Relaxed crystal structures

LiC6 (P6/mmm), relaxed in r2SCAN+rVV10:
{"group": "P6/mmm", "cell": {"a": 4.306, "c": 3.615}, "sites": [["Li", "1a", 0, 0, 0], ["C", "6k", 0.3336, 0, 0.5]]}

NaC6 (P6/mmm), relaxed in r2SCAN+rVV10:
{"group": "P6/mmm", "cell": {"a": 4.309, "c": 4.462}, "sites": [["Na", "1a", 0, 0, 0], ["C", "6k", 0.3336, 0, 0.5]]}

NaC3 (P-3m1), relaxed in r2SCAN+rVV10:
{"group": "P-3m1", "cell": {"a": 4.28, "c": 7.714}, "sites": [["Na", "2d", "1/3", "2/3", 0.3242], ["C", "6g", 0.3333, 0, 0]]}

Li4C3 (C2/m), relaxed in r2SCAN+rVV10:
{"group": "C2/m", "cell": {"a": 6.549, "b": 3.79, "c": 6.203, "beta": 118.02}, "sites": [["Li", "4i", 0.2132, 0, 0.6144], ["Li", "4i", 0.3612, 0, 0.1584], ["C", "2a", 0, 0, 0], ["C", "4i", 0.0355, 0, 0.2299]]}

HgC6 (P6/mmm), relaxed in r2SCAN+rVV10:
{"group": "P6/mmm", "cell": {"a": 4.247, "c": 6.59}, "sites": [["Hg", "1a", 0, 0, 0], ["C", "6k", 0.3333, 0, 0.5]]}

NaC4 (R-3m), relaxed in r2SCAN+rVV10:
{"group": "R-3m", "cell": {"a": 4.927, "c": 22.901}, "sites": [["Na", "6c", 0, 0, 0.1114], ["C", "6c", 0, 0, 0.3334], ["C", "18h", 0.167, 0.833, 0]]}

NaC4 (C2/m), relaxed in r2SCAN+rVV10:
{"group": "C2/m", "cell": {"a": 8.539, "b": 4.928, "c": 7.751, "beta": 100.64}, "sites": [["Na", "4i", 0.3055, 0, 0.332], ["C", "4i", 0.0832, 0, -0.0001], ["C", "4i", 0.4168, 0, 0], ["C", "8j", 0.1664, 0.25, 0]]}

NaC4 (Immm), relaxed in r2SCAN+rVV10:
{"group": "Immm", "cell": {"a": 4.269, "b": 4.926, "c": 14.661}, "sites": [["Na", "4i", 0, 0, 0.175], ["C", "4e", 0.3334, 0, 0], ["C", "4f", 0.3338, 0.5, 0], ["C", "8n", 0.167, 0.2507, 0]]}

NaC4 (Immm), relaxed in optB86b-vdW:
{"group": "Immm", "cell": {"a": 4.286, "b": 4.947, "c": 14.465}, "sites": [["Na", "4i", 0, 0, 0.1824], ["C", "4e", 0.3334, 0, 0], ["C", "4f", 0.3338, 0.5, 0], ["C", "8n", 0.167, 0.2506, 0]]}

KC4 (Immm), relaxed in r2SCAN+rVV10:
{"group": "Immm", "cell": {"a": 4.287, "b": 4.939, "c": 17.964}, "sites": [["K", "4i", 0, 0, 0.1529], ["C", "4e", 0.3336, 0, 0], ["C", "4f", 0.3339, 0.5, 0], ["C", "8n", 0.1666, 0.2506, 0]]}

NaC4 (Immm), relaxed in r2SCAN:
{"group": "Immm", "cell": {"a": 4.27, "b": 4.927, "c": 14.989}, "sites": [["Na", "4i", 0, 0, 0.1739], ["C", "4e", 0.3334, 0, 0], ["C", "4f", 0.3338, 0.5, 0], ["C", "8n", 0.167, 0.2507, 0]]}

NaC4 (P-1), relaxed in r2SCAN+rVV10:
{"group": "P-1", "cell": {"a": 4.263, "b": 4.263, "c": 14.207, "alpha": 87.99, "beta": 96.01, "gamma": 120.01}, "sites": [["Na", "1a", 0, 0, 0], ["Na", "2i", 0.411, 0.6813, 0.2008], ["C", "2i", 0.4811, 0.0277, 0.3819], ["C", "2i", 0.8145, 0.0278, 0.3819], ["C", "2i", 0.1479, 0.3612, 0.3819], ["C", "2i", 0.148, 0.6945, 0.3819], ["C", "2i", 0.4812, 0.3612, 0.3819], ["C", "2i", 0.8144, 0.6944, 0.3819]]}

NaC4 (Pmma), relaxed in r2SCAN+rVV10:
{"group": "Pmma", "cell": {"a": 4.317, "b": 4.829, "c": 4.988}, "sites": [["Na", "2f", 0.25, 0.5, 0.2667], ["C", "4i", 0.0831, 0, 0.1248], ["C", "4i", 0.0829, 0, 0.6251]]}
